Relaxed structures: P4/nmm LaOF(100) on P-4m2 AlInP2(100) [zincblende (110)]

1 cell of LaOF(100) on 1 of AlInP2(100), with [010] along [010]; the film is strained by −1.5% and −1.9% in the plane and +1.7% along its normal. The learned potential PET-MAD placed the film on the substrate, for up to three pairs of terminations. DFT then relaxed up to 6 Å on each side of the interface, with the rest of the substrate held and the rest of the film rigid, and the same atoms of each slab alone.

The strained slab of P4/nmm LaOF(100) alone (9 F, 9 La and 9 O atoms), relaxed in r2SCAN+rVV10:
27
Lattice="3.9996 0 0 0 5.688 0 0 0 30.24" pbc="T T F"
F 1.993 0.716 6.949
O 1.993 3.673 6.896
La 3.992 4.827 7.006
F 3.993 0.721 8.945
La 1.993 2.339 8.853
O 3.993 3.614 8.921
F 1.992 0.721 10.987
O 1.993 3.537 10.987
La 3.992 4.8 11.016
F 3.992 0.695 13.054
La 1.992 2.32 13.052
O 3.993 3.566 13.052
F 1.993 0.714 15.117
O 1.992 3.531 15.118
La 3.992 4.777 15.119
F 3.992 0.695 17.183
La 1.992 2.32 17.182
O 3.993 3.566 17.182
La 3.991 4.786 19.222
F 1.993 0.717 19.251
O 1.991 3.528 19.254
F 3.993 0.714 21.306
O 3.991 3.62 21.331
La 1.991 2.339 21.383
F 1.996 0.709 23.275
La 3.993 4.819 23.281
O 1.992 3.644 23.367

The interface (5 Al, 9 F, 5 In, 9 La, 9 O and 10 P atoms), relaxed in r2SCAN+rVV10:
47
Lattice="3.9996 0 0 0 5.688 0 0 0 50.4" pbc="T T F"
P 3.997 1.447 6.746
Al 1.998 2.474 7.42
In 0.002 0.021 8.871
P 2 4.163 9.038
P 0.001 1.526 10.958
Al 2.001 2.829 11.015
In 0 0 12.987
P 2 4.138 12.987
P 0 1.55 14.987
Al 2 2.844 14.987
In 0 0 16.987
P 2 4.138 16.987
P 0 1.55 18.986
Al 2 2.844 18.986
In 0 0.028 21.024
P 2 4.163 20.956
Al 2 2.886 22.951
P 0 1.572 23.061
In 3.999 5.525 24.938
P 1.999 4.082 24.953
O 3.999 0.73 26.933
La 1.998 2.044 27.205
F 3.998 3.389 27.6
O 1.998 0.805 29.172
La 3.999 5.214 29.182
F 1.998 3.634 29.308
O 3.998 0.751 31.259
La 1.998 2.014 31.279
F 3.998 3.629 31.281
O 1.999 0.781 33.333
F 1.998 3.598 33.334
La 3.997 5.224 33.333
O 3.997 0.746 35.399
La 1.998 1.992 35.399
F 3.998 3.617 35.398
O 1.999 0.781 37.462
F 1.998 3.598 37.464
La 3.997 5.224 37.462
O 3.997 0.743 39.535
La 1.997 2.002 39.503
F 3.999 3.621 39.532
O 1.997 0.836 41.611
F 1.999 3.618 41.586
La 3.997 5.242 41.663
O 3.998 0.86 43.647
La 1.999 2.035 43.561
F 0.002 3.612 43.555
